Relaxed surfaces of NaC6 (P-6m2)

Miller indices refer to the conventional cell with roughly a = 7.5 Å, c = 4.7 Å. A slab's termination, or an adsorbate's site, needn't be the most stable one. Unless it was free, the lattice is the bulk crystal's, which may come from another functional.

A (0001) slab (54 C and 9 Na atoms), relaxed in r2SCAN with the first 21 atoms held:
63
Lattice="7.4543 0 0 -3.7272 6.4556 0 0 0 26.7022" pbc="T T F"
C 0 0 12.163
C 0 1.441 12.163
C 2.489 1.437 12.163
C 4.965 1.437 12.163
C -1.241 2.161 12.163
C 1.241 2.161 12.163
C 3.727 2.152 12.163
C -1.236 3.59 12.163
C 1.236 3.59 12.163
C 3.727 3.581 12.163
C -2.477 4.3 12.163
C 0 4.304 12.163
C 2.477 4.3 12.163
C -2.479 5.735 12.163
C 0 5.731 12.163
C 2.479 5.735 12.163
C -1.235 6.45 12.163
C 1.235 6.45 12.163
Na 1.726 0.997 14.539
Na 5.728 0.997 14.539
Na 3.727 4.462 14.539
C 2.486 1.435 7.435
C 4.968 1.435 7.435
C 3.727 2.152 7.438
C 3.727 3.585 7.435
C 0 0 7.512
C 0 1.438 7.49
C -1.243 2.156 7.459
C 1.243 2.156 7.459
C -1.24 3.588 7.463
C 1.24 3.588 7.463
C -2.481 4.301 7.459
C 0 4.304 7.471
C 2.481 4.301 7.459
C -2.482 5.737 7.49
C 0 5.735 7.463
C 2.482 5.737 7.49
C -1.239 6.454 7.459
C 1.239 6.454 7.459
Na 1.722 0.994 9.81
Na 5.732 0.994 9.81
Na 3.727 4.467 9.81
C 0 0 16.857
C 0 1.438 16.881
C 2.487 1.436 16.926
C 4.967 1.436 16.926
C -1.242 2.158 16.91
C 1.242 2.158 16.91
C 3.727 2.152 16.923
C -1.238 3.589 16.909
C 1.238 3.589 16.909
C 3.727 3.584 16.926
C -2.479 4.302 16.91
C 0 4.304 16.902
C 2.479 4.302 16.91
C -2.481 5.736 16.881
C 0 5.733 16.909
C 2.481 5.736 16.881
C -1.238 6.452 16.91
C 1.238 6.452 16.91
Na 1.85 1.068 19.692
Na 5.605 1.068 19.692
Na 3.727 4.32 19.692
